Relaxed point defects in Zn2MgLi4S5 (P-4m2)

Each is one defect in a periodic cell, named by the atoms that it adds and removes. Nearby atoms may have rearranged, and its site needn't be the most stable one. Unless it was free, the lattice is the bulk crystal's, which may come from another functional.

P in place of one S atom (Li64Mg16PS79Zn32, charge +1), loosely relaxed in r2SCAN:
192
Lattice="7.8601 7.8601 0 -7.8601 7.8601 0 0 0 27.7593" pbc="T T T"
S 0.017 3.854 0.047
S 7.845 7.848 0.023
Zn -3.486 9.791 0.988
Zn 3.834 9.818 1.207
Zn -3.883 5.843 1.251
Zn 0.016 5.855 1.29
Zn 3.916 5.883 1.314
Zn 0.031 9.793 1.272
Zn -0.029 13.724 1.281
Zn -0.193 1.909 1.351
S 5.703 9.895 2.55
S 2 13.607 2.512
S 1.955 5.803 2.617
S -1.96 5.886 2.568
S 5.877 5.903 2.583
S -1.926 9.817 2.612
S 1.948 9.756 2.577
S 1.296 1.651 3.246
Zn 5.898 7.936 3.828
Zn -2.037 3.948 3.907
Zn -1.888 7.812 3.884
Zn 1.994 7.805 3.89
Zn 1.957 11.693 3.87
Zn -2.005 11.825 3.884
Zn 1.81 3.933 4.056
Zn -5.699 7.376 4.068
P 0.155 0.516 4.792
S -3.799 7.783 5.241
S 3.961 7.829 5.17
S 0.043 7.946 5.19
S -3.98 11.738 5.167
S 3.88 11.763 5.212
S -0.011 11.872 5.154
S -0.135 4.144 5.281
Mg 3.946 5.865 6.607
Mg -3.935 9.793 6.646
Mg 3.943 9.781 6.635
Mg 0.01 9.916 6.631
Mg 0.112 13.815 6.582
Mg 0.012 2.189 6.697
Mg -3.846 5.826 6.692
Mg 0.003 6.068 6.713
S -1.885 13.822 8.026
S -1.959 1.986 8.141
S -5.861 5.943 8.107
S 2.003 5.917 8.132
S -1.955 9.845 8.116
S 1.972 9.846 8.12
S 1.981 1.997 8.153
S -1.937 5.92 8.203
Li -1.933 11.831 9.445
Li -1.949 3.938 9.525
Li 1.988 3.956 9.511
Li -5.876 7.891 9.509
Li -1.951 7.895 9.52
Li 1.982 7.882 9.495
Li 5.92 7.88 9.486
Li 1.979 11.812 9.479
Li 3.955 5.93 9.625
Li 0.014 9.834 9.638
Li 3.937 9.849 9.643
Li -3.907 9.858 9.65
Li 0.027 13.777 9.621
Li 0.014 1.97 9.666
Li -3.903 5.928 9.676
Li 0.027 5.898 9.679
S -3.926 3.949 11
S 0.018 3.934 11.012
S 3.96 3.964 10.981
S -7.847 7.864 10.997
S -3.921 7.888 11.009
S 0.017 7.875 11.003
S 3.95 7.876 10.988
S 0.012 11.809 10.975
Li -1.957 3.938 12.443
Li 1.984 3.94 12.436
Li -5.886 7.869 12.443
Li -1.954 7.869 12.443
Li 1.979 7.868 12.434
Li 5.906 7.867 12.434
Li -1.949 11.802 12.424
Li 1.97 11.799 12.43
Li 0.01 1.971 12.472
Li -3.924 5.908 12.473
Li 0.009 5.903 12.474
Li 3.942 5.91 12.458
Li -3.918 9.846 12.464
Li 0.009 9.838 12.458
Li 3.938 9.836 12.462
Li 0.008 13.762 12.458
S -1.96 1.969 13.879
S -5.892 5.899 13.879
S -1.96 5.9 13.882
S 1.975 5.901 13.878
S -5.886 9.833 13.879
S -1.956 9.835 13.876
S 1.971 9.831 13.875
S -1.957 13.76 13.876
Li 0.004 1.967 15.341
Li -1.963 3.932 15.31
Li 1.968 3.934 15.308
Li -3.928 5.896 15.342
Li 0.005 5.896 15.342
Li 3.935 5.896 15.337
Li -5.892 7.863 15.309
Li -1.962 7.865 15.308
Li 1.967 7.864 15.306
Li 5.898 7.862 15.307
Li -3.924 9.827 15.339
Li 0.004 9.827 15.338
Li 3.933 9.826 15.338
Li -1.962 11.794 15.305
Li 1.967 11.792 15.306
Li 0.003 13.756 15.339
S -3.93 3.928 16.76
S 0.002 3.929 16.761
S -7.859 7.86 16.761
S -3.928 7.86 16.76
S 0.002 7.86 16.76
S 3.931 7.859 16.758
S -3.928 11.79 16.759
S 0.002 11.789 16.76
Li -1.966 3.925 18.127
Li 1.967 3.925 18.126
Li -5.894 7.856 18.127
Li -1.964 7.856 18.127
Li 1.965 7.856 18.127
Li 5.895 7.856 18.126
Li -1.965 11.786 18.126
Li 1.965 11.786 18.128
Li -0.001 1.962 18.277
Li -3.931 5.892 18.273
Li 0 5.892 18.275
Li 3.929 5.892 18.272
Li -3.929 9.822 18.273
Li 0 9.822 18.274
Li 3.928 9.822 18.272
Li 0 13.752 18.274
S -1.967 5.888 19.629
S 1.965 5.888 19.63
S -5.893 9.818 19.629
S -1.965 9.818 19.631
S 1.964 9.818 19.632
S 5.89 9.819 19.63
S -1.968 13.748 19.628
S 1.965 13.747 19.63
Mg -1.974 3.922 21.122
Mg 1.964 3.921 21.12
Mg -5.894 7.851 21.12
Mg -1.965 7.851 21.12
Mg 1.961 7.852 21.122
Mg 5.885 7.852 21.119
Mg -1.969 11.783 21.121
Mg 1.962 11.782 21.123
S -0.005 3.915 22.558
S -3.929 7.846 22.567
S -0.004 7.846 22.569
S 3.924 7.846 22.57
S -3.933 11.777 22.569
S -0.005 11.778 22.564
S 3.924 11.778 22.573
S -0.006 15.708 22.555
Zn -0.011 1.95 23.837
Zn 0.004 5.876 23.842
Zn -3.93 9.811 23.846
Zn -0.002 9.814 23.846
Zn -0.005 13.748 23.839
Zn -3.934 5.884 23.856
Zn 3.917 5.881 23.853
Zn 3.926 9.813 23.857
S -5.904 9.808 25.145
S -1.956 5.849 25.157
S 1.954 5.857 25.167
S -1.969 9.802 25.164
S 1.954 9.806 25.155
S 5.898 9.795 25.159
S -1.97 13.748 25.154
S 1.951 13.758 25.155
Zn -1.936 3.885 26.448
Zn 1.931 3.887 26.434
Zn -1.942 7.81 26.403
Zn 1.948 7.835 26.425
Zn -5.943 7.865 26.427
Zn -1.956 11.791 26.408
Zn 1.947 11.785 26.412
Zn 5.882 7.843 26.452
S -3.945 7.83 27.73
S -0.01 7.82 27.75
S 3.902 7.819 27.74
S -3.944 11.768 27.749
S -0.014 11.759 27.742
S 3.923 11.777 27.691

P in place of one S atom (Li64Mg16PS79Zn32, atomic moments summing to 0.5 μB), loosely relaxed in r2SCAN:
192
Lattice="7.8601 7.8601 0 -7.8601 7.8601 0 0 0 27.7593" pbc="T T T"
Zn 0.002 1.969 1.289
Zn -3.916 5.893 1.278
Zn 0.002 5.895 1.286
Zn 3.921 5.894 1.278
Zn -3.912 9.836 1.276
Zn 0.003 9.83 1.286
Zn 3.918 9.834 1.275
Zn 0.002 13.755 1.289
S -1.983 1.984 2.555
S -5.875 5.881 2.558
S -1.957 5.896 2.585
S 1.963 5.894 2.585
S 5.88 5.881 2.559
S -5.872 9.844 2.555
S -1.955 9.83 2.586
S 1.962 9.829 2.587
Zn -5.881 7.866 3.849
Zn 5.886 7.866 3.849
Zn -1.968 3.926 3.874
Zn 1.973 3.925 3.874
Zn -1.959 7.862 3.883
Zn 1.963 7.86 3.882
Zn -1.966 11.797 3.877
Zn 1.972 11.798 3.876
P 0.002 15.698 5.043
S -3.927 3.931 5.188
S 0.004 3.859 5.191
S -3.912 7.862 5.177
S 0.003 7.858 5.189
S 3.917 7.862 5.174
S -3.927 11.791 5.187
S 0.004 11.851 5.194
Mg -3.925 5.902 6.616
Mg 0.006 5.868 6.606
Mg 3.937 5.903 6.615
Mg -3.92 9.821 6.615
Mg 0.005 9.842 6.609
Mg 3.932 9.821 6.614
Mg 0.006 1.954 6.722
Mg 0.006 13.76 6.73
S -1.955 5.882 8.121
S 1.967 5.882 8.121
S -1.956 9.826 8.123
S 1.967 9.826 8.123
S -5.871 5.888 8.163
S 5.883 5.888 8.163
S -5.874 9.813 8.153
S 5.886 9.813 8.153
Li -1.96 3.926 9.488
Li 1.973 3.926 9.488
Li -5.881 7.852 9.505
Li -1.953 7.853 9.468
Li 1.967 7.853 9.468
Li 5.894 7.852 9.505
Li -1.963 11.779 9.496
Li 1.976 11.779 9.496
Li -3.911 5.886 9.637
Li 0.007 5.889 9.622
Li 3.924 5.885 9.637
Li -3.911 9.818 9.636
Li 0.006 9.82 9.625
Li 3.924 9.818 9.636
Li 0.006 1.957 9.661
Li 0.007 13.747 9.667
S -3.922 3.922 11.007
S 0.006 3.927 11.003
S -7.854 7.854 11.015
S -3.917 7.854 11.005
S 0.006 7.854 10.994
S 3.929 7.854 11.004
S -3.925 11.782 11.007
S 0.006 11.78 11.008
Li -1.959 3.925 12.432
Li 1.971 3.925 12.431
Li -5.884 7.856 12.435
Li -1.956 7.856 12.426
Li 1.968 7.856 12.426
Li 5.897 7.856 12.435
Li -1.96 11.785 12.434
Li 1.973 11.785 12.434
Li 0.006 1.962 12.466
Li -3.922 5.89 12.459
Li 0.006 5.893 12.453
Li 3.934 5.89 12.459
Li -3.923 9.819 12.459
Li 0.006 9.817 12.456
Li 3.935 9.819 12.459
Li 0.006 13.748 12.469
S -1.96 1.962 13.884
S -5.888 5.892 13.884
S -1.959 5.892 13.881
S 1.969 5.893 13.881
S -5.889 9.822 13.884
S -1.959 9.821 13.882
S 1.97 9.821 13.882
S -1.961 13.752 13.884
Li 0.005 1.964 15.34
Li -1.96 3.929 15.307
Li 1.97 3.929 15.307
Li -3.924 5.894 15.338
Li 0.005 5.894 15.337
Li 3.934 5.894 15.338
Li -5.89 7.858 15.309
Li -1.959 7.858 15.306
Li 1.97 7.858 15.306
Li 5.9 7.858 15.308
Li -3.924 9.824 15.338
Li 0.005 9.824 15.338
Li 3.934 9.824 15.339
Li -1.96 11.787 15.308
Li 1.97 11.787 15.308
Li 0.005 13.754 15.341
S -3.925 3.93 16.759
S 0.005 3.93 16.759
S -7.855 7.86 16.761
S -3.925 7.86 16.759
S 0.005 7.86 16.759
S 3.934 7.86 16.759
S -3.925 11.79 16.759
S 0.005 11.79 16.76
Li -1.961 3.931 18.132
Li 1.969 3.931 18.132
Li -5.89 7.862 18.132
Li -1.96 7.862 18.131
Li 1.969 7.862 18.131
Li 5.899 7.861 18.132
Li -1.961 11.792 18.132
Li 1.97 11.792 18.132
Li 0.004 1.966 18.277
Li -3.925 5.896 18.276
Li 0.004 5.896 18.276
Li 3.934 5.896 18.276
Li -3.926 9.826 18.276
Li 0.004 9.826 18.276
Li 3.934 9.826 18.276
Li 0.004 13.756 18.278
S -1.961 1.967 19.625
S -5.89 5.897 19.626
S -1.961 5.897 19.625
S 1.969 5.897 19.625
S 5.898 5.897 19.626
S -5.89 9.828 19.625
S -1.961 9.828 19.625
S 1.969 9.828 19.625
Mg -1.963 3.932 21.131
Mg 1.97 3.932 21.131
Mg -5.891 7.863 21.13
Mg -1.961 7.863 21.13
Mg 1.969 7.863 21.13
Mg 5.899 7.863 21.131
Mg -1.963 11.793 21.131
Mg 1.97 11.793 21.132
S 0.004 0.003 22.56
S -3.926 3.932 22.564
S 0.004 3.931 22.558
S 3.934 3.933 22.564
S -3.926 7.863 22.558
S 0.004 7.863 22.56
S 3.933 7.862 22.558
S 0.003 11.793 22.558
Zn 0.001 1.967 23.862
Zn -3.929 5.899 23.863
Zn 0.002 5.896 23.86
Zn 3.933 5.899 23.863
Zn -3.928 9.825 23.864
Zn 0.002 9.828 23.86
Zn 3.932 9.825 23.863
Zn 0.002 13.758 23.861
S -1.963 1.965 25.156
S 1.966 1.965 25.156
S -5.894 5.9 25.156
S -1.962 5.898 25.153
S 1.966 5.897 25.153
S 5.899 5.9 25.155
S -1.961 9.827 25.154
S 1.965 9.827 25.154
Zn -1.961 3.932 26.446
Zn 1.965 3.931 26.446
Zn -1.961 7.862 26.448
Zn 1.965 7.861 26.448
Zn -1.961 11.794 26.445
Zn 1.964 11.793 26.445
Zn -5.892 7.863 26.456
Zn 5.896 7.862 26.456
S -3.929 3.935 27.733
S 0.002 3.934 27.743
S 3.934 3.936 27.733
S -3.921 7.863 27.746
S 0.003 7.864 27.748
S 3.926 7.864 27.746
S 0.002 11.793 27.743
S 0.002 0.002 27.751
